Relaxed structures: Cmcm Y3Ge4(001) on Pna21 ZnGeN2(010)

4 cells of Y3Ge4(001) on 3 of ZnGeN2(010), with [1-10] along [100]; the film is strained by +2.4% and −4.5% in the plane and +1.1% along its normal. The learned potential PET-MAD placed the film on the substrate, for up to three pairs of terminations. DFT then relaxed up to 6 Å on each side of the interface, with the rest of the substrate held and the rest of the film rigid, and the same atoms of each slab alone.

The interface (68 Ge, 72 N, 24 Y and 36 Zn atoms), relaxed in r2SCAN+rVV10:
200
Lattice="0 5.4392 0 -15.5458 0 0 0 0 46.08" pbc="T T F"
N -12.382 2.27 6.766
N -7.2 2.27 6.766
N -2.019 2.27 6.766
N -14.796 0.405 7.049
N -9.614 0.405 7.049
N -4.432 0.405 7.049
Zn -10.514 2.155 7.072
Zn -5.332 2.155 7.072
Zn -0.15 2.155 7.072
Ge -13.048 0.713 7.212
Ge -7.866 0.713 7.212
Ge -2.684 0.713 7.212
N -12.213 5.062 8.42
N -7.031 5.062 8.42
N -1.85 5.062 8.42
Zn -12.967 3.211 8.462
Zn -7.785 3.211 8.462
Zn -2.603 3.211 8.462
Ge -15.534 5.018 8.517
Ge -10.352 5.018 8.517
Ge -5.17 5.018 8.517
N -14.993 3.254 8.623
N -9.811 3.254 8.623
N -4.629 3.254 8.623
N -14.993 0.531 10.042
N -9.811 0.531 10.042
N -4.629 0.531 10.042
Ge -10.372 2.307 10.141
Ge -5.19 2.307 10.141
Ge -0.008 2.307 10.141
Zn -12.957 0.462 10.181
Zn -7.775 0.462 10.181
Zn -2.593 0.462 10.181
N -12.232 2.367 10.22
N -7.05 2.367 10.22
N -1.868 2.367 10.22
N -14.815 3.08 11.646
N -9.633 3.08 11.646
N -4.451 3.08 11.646
Ge -12.955 3.138 11.741
Ge -7.773 3.138 11.741
Ge -2.591 3.138 11.741
Zn -15.542 4.986 11.734
Zn -10.36 4.986 11.734
Zn -5.178 4.986 11.734
N -12.394 4.909 11.837
N -7.212 4.909 11.837
N -2.03 4.909 11.837
N -12.394 2.189 13.246
N -7.212 2.189 13.246
N -2.03 2.189 13.246
Ge -12.955 0.418 13.342
Ge -7.773 0.418 13.342
Ge -2.591 0.418 13.342
Zn -15.542 2.267 13.35
Zn -10.36 2.267 13.35
Zn -5.178 2.267 13.35
N -14.815 0.36 13.438
N -9.633 0.36 13.438
N -4.451 0.36 13.438
Zn -12.951 3.172 14.944
Zn -7.769 3.172 14.944
Zn -2.587 3.172 14.944
N -12.224 5.079 14.856
N -7.042 5.079 14.856
N -1.86 5.079 14.856
N -14.985 3.25 15.047
N -9.803 3.25 15.047
N -4.621 3.25 15.047
Ge -10.364 5.021 14.951
Ge -5.182 5.021 14.951
Ge 0 5.021 14.951
N -14.985 0.53 16.456
N -9.803 0.53 16.456
N -4.621 0.53 16.456
Zn -12.951 0.453 16.56
Zn -7.769 0.453 16.56
Zn -2.587 0.453 16.56
Ge -10.364 2.301 16.552
Ge -5.182 2.301 16.552
Ge 0 2.301 16.552
N -12.224 2.36 16.648
N -7.042 2.36 16.648
N -1.86 2.36 16.648
N -14.815 3.08 18.065
N -9.633 3.08 18.065
N -4.451 3.08 18.065
Ge -12.955 3.138 18.161
Ge -7.773 3.138 18.161
Ge -2.591 3.138 18.161
Zn -15.542 4.986 18.153
Zn -10.36 4.986 18.153
Zn -5.178 4.986 18.153
N -12.394 4.909 18.257
N -7.212 4.909 18.257
N -2.03 4.909 18.257
N -12.394 2.189 19.666
N -7.212 2.189 19.666
N -2.03 2.189 19.666
Zn -5.185 2.266 19.749
Ge -12.957 0.417 19.767
Ge -7.778 0.419 19.753
N -4.443 0.372 19.831
Ge -2.583 0.423 19.756
Zn -15.543 2.267 19.767
Zn -10.363 2.268 19.767
N -14.815 0.361 19.872
N -9.638 0.363 19.858
N -7.041 5.057 21.244
Zn -12.966 3.161 21.35
Zn -2.595 3.203 21.349
Ge -5.184 5.026 21.32
N -12.226 5.059 21.279
N -1.856 5.104 21.277
Zn -7.772 3.16 21.375
N -4.632 3.259 21.421
Ge -15.542 5.029 21.397
Ge -10.37 5.018 21.364
N -14.988 3.254 21.461
N -9.804 3.253 21.474
N -4.604 0.563 22.813
N -14.981 0.529 22.922
N -9.791 0.553 22.854
Ge -5.175 2.322 22.948
Zn -12.945 0.367 23.022
Zn -7.764 0.406 22.961
Zn -2.577 0.54 22.955
Ge -15.544 2.314 22.97
N -12.247 2.285 23.008
Ge -10.385 2.313 22.975
N -7.044 2.283 23.059
N -1.844 2.428 23.069
Zn -5.294 4.951 24.339
N -4.397 3.176 24.376
N -14.845 3.119 24.468
N -9.678 3.073 24.515
Ge -2.582 3.351 24.507
Ge -12.96 2.969 24.58
Ge -7.777 3.023 24.605
N -7.234 4.818 24.572
Zn -10.193 5.106 24.56
N -12.296 4.762 24.749
N -2.081 5.122 24.682
Zn -0.015 5.05 24.738
Ge -13.174 0.122 26.243
Y -3.069 0.687 26.461
Y -14.934 2.27 26.59
Y -10.911 3.289 26.575
Ge -5.771 2.031 26.725
Y -7.104 4.859 26.737
Ge -9.81 0.603 26.911
Ge -2.035 3.407 26.999
Ge -13.156 3.316 28.68
Ge -5.331 0.554 28.831
Ge -1.489 1.784 28.809
Ge -9.287 4.551 28.825
Y -11.989 0.663 28.902
Y -8.108 1.983 28.883
Y -4.253 3.357 28.883
Y -0.331 4.701 28.896
Ge -2.05 3.351 30.843
Ge -13.692 4.71 30.801
Ge -9.81 0.637 30.866
Ge -5.94 1.993 30.859
Y -10.988 3.383 31.05
Y -3.197 0.667 31.081
Y -14.849 2.023 31.054
Y -7.069 4.749 31.065
Ge -12.231 1.054 32.408
Ge -8.345 2.413 32.408
Ge -4.458 3.773 32.408
Ge -0.572 5.133 32.408
Y -9.629 0.102 33.779
Y -5.743 1.462 33.779
Y -1.856 2.822 33.779
Y -13.515 4.181 33.779
Ge -2.992 0.13 33.99
Ge -14.651 1.49 33.99
Ge -10.765 2.85 33.99
Ge -6.878 4.21 33.99
Y -0.795 0.136 35.959
Ge -7.482 0.272 36.036
Y -12.454 1.496 35.959
Ge -3.595 1.632 36.036
Y -8.567 2.856 35.959
Ge -15.254 2.992 36.036
Y -4.681 4.215 35.959
Ge -11.368 4.352 36.036
Ge -2.994 0.12 37.987
Ge -14.654 1.48 37.987
Ge -10.767 2.839 37.987
Ge -6.881 4.199 37.987
Y -9.624 0.141 38.231
Y -5.737 1.501 38.231
Y -1.851 2.861 38.231
Y -13.51 4.221 38.231
Ge -0.813 0.178 39.322
Ge -12.473 1.538 39.322
Ge -8.586 2.898 39.322
Ge -4.7 4.257 39.322

The strained slab of Cmcm Y3Ge4(001) alone (32 Ge and 24 Y atoms), relaxed in r2SCAN+rVV10:
56
Lattice="0 5.4392 0 -15.5458 0 0 0 0 25.6" pbc="T T F"
Ge -9.809 0.607 6.548
Y -3.253 0.671 6.532
Y -14.912 2.031 6.532
Ge -5.923 1.967 6.548
Ge -2.036 3.327 6.548
Y -11.026 3.39 6.532
Ge -13.695 4.687 6.548
Y -7.139 4.75 6.532
Ge -5.389 0.516 8.548
Ge -1.503 1.876 8.548
Ge -13.162 3.236 8.548
Ge -9.276 4.596 8.548
Y -12.024 0.63 8.632
Y -8.137 1.99 8.632
Y -4.251 3.349 8.632
Y -0.364 4.709 8.632
Ge -9.851 0.673 10.63
Ge -5.965 2.033 10.63
Ge -2.078 3.392 10.63
Ge -13.738 4.752 10.63
Y -3.231 0.706 10.822
Y -14.89 2.066 10.822
Y -11.004 3.426 10.822
Y -7.117 4.786 10.822
Ge -12.27 1.088 12.175
Ge -8.384 2.448 12.175
Ge -4.498 3.808 12.175
Ge -0.611 5.167 12.175
Y -9.668 0.137 13.546
Y -5.782 1.496 13.546
Y -1.895 2.856 13.546
Y -13.555 4.216 13.546
Ge -3.031 0.165 13.757
Ge -14.69 1.524 13.757
Ge -10.804 2.884 13.757
Ge -6.918 4.244 13.757
Y -0.834 0.17 15.726
Y -12.493 1.53 15.726
Y -8.607 2.89 15.726
Y -4.72 4.25 15.726
Ge -7.521 0.307 15.803
Ge -3.634 1.667 15.803
Ge -15.294 3.026 15.803
Ge -11.407 4.386 15.803
Ge -3.034 0.154 17.755
Ge -14.693 1.514 17.755
Ge -10.807 2.874 17.755
Ge -6.92 4.234 17.755
Y -9.663 0.176 17.999
Y -5.777 1.536 17.999
Y -1.89 2.895 17.999
Y -13.55 4.255 17.999
Ge -0.853 0.212 19.089
Ge -12.512 1.572 19.089
Ge -8.626 2.932 19.089
Ge -4.739 4.292 19.089

The interface (68 Ge, 72 N, 24 Y and 36 Zn atoms), relaxed in r2SCAN+rVV10:
200
Lattice="0 5.4392 0 -15.5458 0 0 0 0 46.08" pbc="T T F"
N -14.841 3.039 6.736
N -9.659 3.039 6.736
N -4.477 3.039 6.736
N -12.385 4.91 6.988
N -7.203 4.91 6.988
N -2.021 4.91 6.988
Ge -13.172 3.295 7.144
Ge -7.99 3.295 7.144
Ge -2.808 3.295 7.144
Zn -10.479 4.74 7.055
Zn -5.297 4.74 7.055
Zn -0.115 4.74 7.055
N -12.376 2.18 8.36
Zn -10.367 2.222 8.415
N -7.195 2.18 8.36
Zn -5.185 2.222 8.415
N -2.013 2.18 8.36
Zn -0.003 2.222 8.415
Ge -12.966 0.425 8.465
Ge -7.784 0.425 8.465
Ge -2.602 0.425 8.465
N -14.823 0.347 8.57
N -9.641 0.347 8.57
N -4.459 0.347 8.57
N -12.231 5.092 9.994
N -7.049 5.092 9.994
N -1.867 5.092 9.994
Zn -12.961 3.19 10.122
Zn -7.779 3.19 10.122
Zn -2.597 3.19 10.122
Ge -10.369 5.018 10.101
Ge -5.187 5.018 10.101
Ge -0.005 5.018 10.101
N -14.995 3.241 10.174
N -9.813 3.241 10.174
N -4.631 3.241 10.174
N -14.985 0.53 11.592
N -9.803 0.53 11.592
N -4.621 0.53 11.592
Zn -12.951 0.453 11.696
Zn -7.769 0.453 11.696
Zn -2.587 0.453 11.696
Ge -10.364 2.301 11.689
Ge -5.182 2.301 11.689
Ge 0 2.301 11.689
N -12.224 2.36 11.784
N -7.042 2.36 11.784
N -1.86 2.36 11.784
N -14.815 3.08 13.202
N -9.633 3.08 13.202
N -4.451 3.08 13.202
Ge -12.955 3.138 13.297
Ge -7.773 3.138 13.297
Ge -2.591 3.138 13.297
Zn -15.542 4.986 13.29
Zn -10.36 4.986 13.29
Zn -5.178 4.986 13.29
N -12.394 4.909 13.394
N -7.212 4.909 13.394
N -2.03 4.909 13.394
N -12.394 2.189 14.802
N -7.212 2.189 14.802
N -2.03 2.189 14.802
Ge -12.955 0.418 14.899
Ge -7.773 0.418 14.899
Ge -2.591 0.418 14.899
Zn -15.542 2.267 14.906
Zn -10.36 2.267 14.906
Zn -5.178 2.267 14.906
N -14.815 0.36 14.994
N -9.633 0.36 14.994
N -4.451 0.36 14.994
N -12.224 5.079 16.412
N -7.042 5.079 16.412
N -1.86 5.079 16.412
Zn -12.951 3.172 16.5
Zn -7.769 3.172 16.5
Zn -2.587 3.172 16.5
Ge -10.364 5.021 16.507
Ge -5.182 5.021 16.507
Ge 0 5.021 16.507
N -14.985 3.25 16.604
N -9.803 3.25 16.604
N -4.621 3.25 16.604
N -14.985 0.53 18.012
N -9.803 0.53 18.012
N -4.621 0.53 18.012
Zn -12.951 0.453 18.116
Zn -7.769 0.453 18.116
Zn -2.587 0.453 18.116
Ge -10.364 2.301 18.109
Ge -5.182 2.301 18.109
Ge 0 2.301 18.109
N -12.224 2.36 18.204
N -7.042 2.36 18.204
N -1.86 2.36 18.204
N -14.815 3.08 19.622
N -9.633 3.08 19.622
N -4.451 3.08 19.622
Ge -7.777 3.136 19.713
Ge -2.592 3.118 19.707
Ge -12.952 3.153 19.727
Zn -15.529 4.982 19.708
Zn -10.354 4.982 19.702
Zn -5.187 4.988 19.716
N -12.392 4.928 19.818
N -7.209 4.905 19.82
N -2.022 4.881 19.757
Ge -2.577 0.388 21.229
N -7.193 2.184 21.199
N -2.011 2.155 21.199
Ge -7.782 0.429 21.313
Ge -12.955 0.458 21.307
N -12.426 2.243 21.269
Zn -10.38 2.268 21.324
Zn -5.181 2.288 21.322
N -14.81 0.351 21.419
N -9.637 0.376 21.384
N -4.44 0.382 21.419
Zn -15.517 2.27 21.364
N -1.782 4.932 22.672
N -7.053 5.095 22.848
N -12.245 5.169 22.849
Zn -2.614 3.103 22.918
Zn -7.772 3.182 22.884
N -9.78 3.252 22.94
Ge -10.365 5.016 22.89
N -4.621 3.338 23.015
Ge -15.482 5.006 22.951
Ge -5.205 5.097 22.962
Zn -12.908 3.255 23.086
N -14.975 3.231 23.154
Zn -2.682 0.452 24.004
N -9.915 0.464 24.428
N -14.944 0.563 24.441
N -4.557 0.633 24.449
Zn -12.854 0.843 24.412
Zn -7.883 0.421 24.521
N -7.052 2.285 24.511
Ge -5.238 2.397 24.49
N -2.023 2.148 24.575
Ge -0.196 2.282 24.606
Ge -10.098 2.351 24.619
N -11.981 2.775 24.832
Y -10.962 4.45 26.272
Y -3.146 1.564 26.502
Y -7.427 2.863 26.579
Y -14.731 0.165 26.69
Ge -12.245 1.688 26.707
Ge -4.548 4.105 26.753
Ge -8.261 0.128 27.041
Ge -0.266 2.994 26.995
Ge -1.055 1.293 28.694
Y -10.057 1.471 28.842
Ge -4.997 2.62 28.772
Y -2.247 4.146 28.805
Y -6.099 0.035 28.925
Ge -8.91 4.089 28.884
Ge -12.67 5.352 28.887
Y -13.765 2.783 28.997
Ge -0.539 2.791 30.823
Ge -4.381 4.126 30.826
Ge -8.294 0.094 30.876
Ge -12.14 1.419 30.904
Y -14.882 0.092 31.081
Y -3.236 1.455 31.067
Y -7.136 2.823 31.106
Y -11.019 4.186 31.134
Ge -5.859 0.491 32.44
Ge -9.746 1.85 32.44
Ge -13.632 3.21 32.44
Ge -1.973 4.57 32.44
Y -12.348 0.899 33.811
Y -0.689 2.259 33.811
Y -4.575 3.619 33.811
Y -8.461 4.978 33.811
Ge -3.439 0.927 34.022
Ge -7.326 2.287 34.022
Ge -11.212 3.647 34.022
Ge -15.099 5.006 34.022
Y -5.637 0.933 35.991
Y -9.523 2.292 35.991
Y -13.409 3.652 35.991
Y -1.75 5.012 35.991
Ge -14.495 1.069 36.068
Ge -2.836 2.429 36.068
Ge -6.722 3.789 36.068
Ge -10.609 5.149 36.068
Ge -3.437 0.917 38.019
Ge -7.323 2.276 38.019
Ge -11.21 3.636 38.019
Ge -15.096 4.996 38.019
Y -12.353 0.938 38.263
Y -0.694 2.298 38.263
Y -4.58 3.658 38.263
Y -8.467 5.018 38.263
Ge -5.618 0.975 39.354
Ge -9.504 2.335 39.354
Ge -13.391 3.695 39.354
Ge -1.731 5.054 39.354

The interface (68 Ge, 72 N, 24 Y and 36 Zn atoms), relaxed in r2SCAN+rVV10:
200
Lattice="0 5.4392 0 -15.5458 0 0 0 0 46.08" pbc="T T F"
N -14.841 3.039 6.919
N -9.659 3.039 6.919
N -4.477 3.039 6.919
Zn -10.479 4.74 7.238
Zn -5.297 4.74 7.238
Zn -0.115 4.74 7.238
N -12.385 4.91 7.172
N -7.203 4.91 7.172
N -2.021 4.91 7.172
Ge -13.172 3.295 7.328
Ge -7.99 3.295 7.328
Ge -2.808 3.295 7.328
N -12.376 2.18 8.543
N -7.195 2.18 8.543
N -2.013 2.18 8.543
Ge -12.966 0.425 8.648
Ge -7.784 0.425 8.648
Ge -2.602 0.425 8.648
Zn -10.367 2.222 8.599
Zn -5.185 2.222 8.599
Zn -0.003 2.222 8.599
N -14.823 0.347 8.754
N -9.641 0.347 8.754
N -4.459 0.347 8.754
N -12.231 5.092 10.177
N -7.049 5.092 10.177
N -1.867 5.092 10.177
Zn -12.961 3.19 10.306
Zn -7.779 3.19 10.306
Zn -2.597 3.19 10.306
Ge -10.369 5.018 10.284
Ge -5.187 5.018 10.284
Ge -0.005 5.018 10.284
N -14.995 3.241 10.357
N -9.813 3.241 10.357
N -4.631 3.241 10.357
N -14.985 0.53 11.776
N -9.803 0.53 11.776
N -4.621 0.53 11.776
Zn -12.951 0.453 11.88
Zn -7.769 0.453 11.88
Zn -2.587 0.453 11.88
Ge -10.364 2.301 11.872
Ge -5.182 2.301 11.872
Ge 0 2.301 11.872
N -12.224 2.36 11.968
N -7.042 2.36 11.968
N -1.86 2.36 11.968
N -14.815 3.08 13.386
N -9.633 3.08 13.386
N -4.451 3.08 13.386
Ge -12.955 3.138 13.481
Ge -7.773 3.138 13.481
Ge -2.591 3.138 13.481
Zn -15.542 4.986 13.473
Zn -10.36 4.986 13.473
Zn -5.178 4.986 13.473
N -12.394 4.909 13.577
N -7.212 4.909 13.577
N -2.03 4.909 13.577
N -12.394 2.189 14.986
N -7.212 2.189 14.986
N -2.03 2.189 14.986
Ge -12.955 0.418 15.082
Ge -7.773 0.418 15.082
Ge -2.591 0.418 15.082
Zn -15.542 2.267 15.09
Zn -10.36 2.267 15.09
Zn -5.178 2.267 15.09
N -14.815 0.36 15.178
N -9.633 0.36 15.178
N -4.451 0.36 15.178
N -12.224 5.079 16.595
N -7.042 5.079 16.595
N -1.86 5.079 16.595
Zn -12.951 3.172 16.683
Zn -7.769 3.172 16.683
Zn -2.587 3.172 16.683
Ge -10.364 5.021 16.691
Ge -5.182 5.021 16.691
Ge 0 5.021 16.691
N -14.985 3.25 16.787
N -9.803 3.25 16.787
N -4.621 3.25 16.787
N -14.985 0.53 18.196
N -9.803 0.53 18.196
N -4.621 0.53 18.196
Zn -12.951 0.453 18.3
Zn -7.769 0.453 18.3
Zn -2.587 0.453 18.3
Ge -10.364 2.301 18.292
Ge -5.182 2.301 18.292
Ge 0 2.301 18.292
N -12.224 2.36 18.387
N -7.042 2.36 18.387
N -1.86 2.36 18.387
N -14.815 3.08 19.805
N -9.633 3.08 19.805
N -4.451 3.08 19.805
Ge -12.954 3.13 19.903
Ge -7.776 3.135 19.902
Ge -2.592 3.136 19.898
Zn -15.534 4.986 19.89
Zn -10.363 4.98 19.888
Zn -5.186 4.981 19.883
N -12.398 4.9 19.992
N -7.212 4.905 19.998
N -2.025 4.903 19.986
N -12.398 2.176 21.397
N -7.206 2.19 21.404
N -2.027 2.185 21.408
Ge -12.953 0.41 21.495
Ge -7.777 0.423 21.494
Ge -2.595 0.413 21.475
Zn -15.532 2.289 21.504
Zn -10.374 2.253 21.495
Zn -5.183 2.256 21.511
N -14.818 0.393 21.58
N -9.633 0.362 21.582
N -4.45 0.353 21.582
N -12.222 5.046 22.999
N -7.029 5.079 23.008
N -1.873 5.066 22.988
Zn -2.581 3.147 23.114
N -9.793 3.248 23.145
Zn -7.771 3.181 23.12
Ge -10.36 5.001 23.084
Ge -5.179 5.002 23.088
Ge -0.009 5.097 23.101
Zn -12.892 3.134 23.152
N -4.6 3.239 23.227
N -14.949 3.342 23.177
N -9.714 0.534 24.535
N -4.651 0.515 24.593
Zn -2.628 0.48 24.634
N -15.047 0.626 24.585
Zn -13.007 0.406 24.667
Zn -7.705 0.549 24.657
Ge -15.478 2.436 24.675
Ge -10.317 2.372 24.727
N -12.184 2.237 24.756
Ge -5.23 2.326 24.753
N -7.061 2.426 24.825
N -1.818 2.321 24.87
Ge -2.175 3.67 26.196
Ge -9.907 0.001 26.487
Y -0.442 0.558 26.829
Y -8.145 2.875 26.76
Y -4.73 5.194 26.769
Y -12.135 2.127 26.946
Ge -13.154 4.858 26.973
Ge -4.302 2.531 27.132
Ge -15.061 3.271 27.084
Ge -7.494 0.143 27.557
Ge -2.706 0.867 28.806
Ge -10.468 3.653 28.878
Y -1.677 3.512 29.517
Y -9.42 0.891 29.672
Y -5.553 2.156 29.693
Ge -8.083 3.637 29.842
Y -13.251 4.868 29.77
Ge -0.383 0.786 29.953
Ge -12.177 2.114 30.019
Ge -4.455 4.878 29.983
Ge -11.535 0.697 31.951
Y -2.685 0.814 31.952
Ge -7.648 2.057 31.951
Y -14.344 2.174 31.952
Ge -3.762 3.417 31.951
Y -10.458 3.534 31.952
Ge -15.421 4.777 31.951
Y -6.571 4.893 31.952
Ge -0.484 0.806 33.963
Ge -12.144 2.166 33.963
Ge -8.257 3.525 33.963
Ge -4.371 4.885 33.963
Y -9.395 0.834 34.175
Y -5.509 2.193 34.175
Y -1.622 3.553 34.175
Y -13.281 4.913 34.175
Ge -2.91 1.25 35.545
Ge -14.569 2.61 35.545
Ge -10.683 3.97 35.545
Ge -6.796 5.33 35.545
Y -0.313 0.32 36.916
Y -11.972 1.68 36.916
Y -8.086 3.04 36.916
Y -4.199 4.399 36.916
Ge -9.23 0.341 37.138
Ge -5.343 1.701 37.138
Ge -1.457 3.061 37.138
Ge -13.116 4.421 37.138
Y -7.053 0.388 39.149
Y -3.166 1.748 39.149
Y -14.825 3.108 39.149
Y -10.939 4.467 39.149
Ge -13.642 0.377 39.18
Ge -9.756 1.737 39.18
Ge -5.869 3.096 39.18
Ge -1.983 4.456 39.18

The strained slab of Cmcm Y3Ge4(001) alone (32 Ge and 24 Y atoms), relaxed in r2SCAN+rVV10:
56
Lattice="0 5.4392 0 -15.5458 0 0 0 0 25.92" pbc="T T F"
Ge -9.256 0.516 6.676
Ge -5.368 1.875 6.677
Ge -1.484 3.234 6.676
Ge -13.141 4.596 6.676
Y -0.334 0.455 7.171
Y -11.993 1.816 7.171
Y -8.106 3.175 7.172
Y -4.22 4.535 7.171
Ge -6.962 0.309 7.939
Ge -3.074 1.667 7.945
Ge -14.734 3.03 7.938
Ge -10.847 4.388 7.942
Y -9.372 0.862 9.815
Y -5.486 2.222 9.815
Y -1.599 3.582 9.814
Y -13.259 4.941 9.814
Ge -0.436 0.824 10.102
Ge -12.096 2.183 10.101
Ge -8.209 3.543 10.102
Ge -4.323 4.903 10.101
Ge -11.498 0.706 12.033
Y -2.648 0.822 12.034
Ge -7.612 2.065 12.033
Y -14.308 2.182 12.034
Ge -3.725 3.425 12.033
Y -10.421 3.542 12.034
Ge -15.385 4.785 12.033
Y -6.535 4.902 12.034
Ge -0.448 0.814 14.045
Ge -12.107 2.174 14.045
Ge -8.221 3.534 14.045
Ge -4.334 4.893 14.045
Y -9.359 0.842 14.256
Y -5.472 2.202 14.256
Y -1.586 3.562 14.256
Y -13.245 4.921 14.256
Ge -2.873 1.258 15.627
Ge -14.532 2.618 15.627
Ge -10.646 3.978 15.627
Ge -6.76 5.338 15.627
Y -0.277 0.328 16.997
Y -11.936 1.688 16.997
Y -8.049 3.048 16.997
Y -4.163 4.408 16.997
Ge -9.193 0.349 17.219
Ge -5.307 1.709 17.219
Ge -1.42 3.069 17.219
Ge -13.08 4.429 17.219
Y -7.016 0.396 19.23
Y -3.13 1.756 19.23
Y -14.789 3.116 19.23
Y -10.903 4.476 19.23
Ge -13.605 0.385 19.261
Ge -9.719 1.745 19.261
Ge -5.833 3.105 19.261
Ge -1.946 4.464 19.261
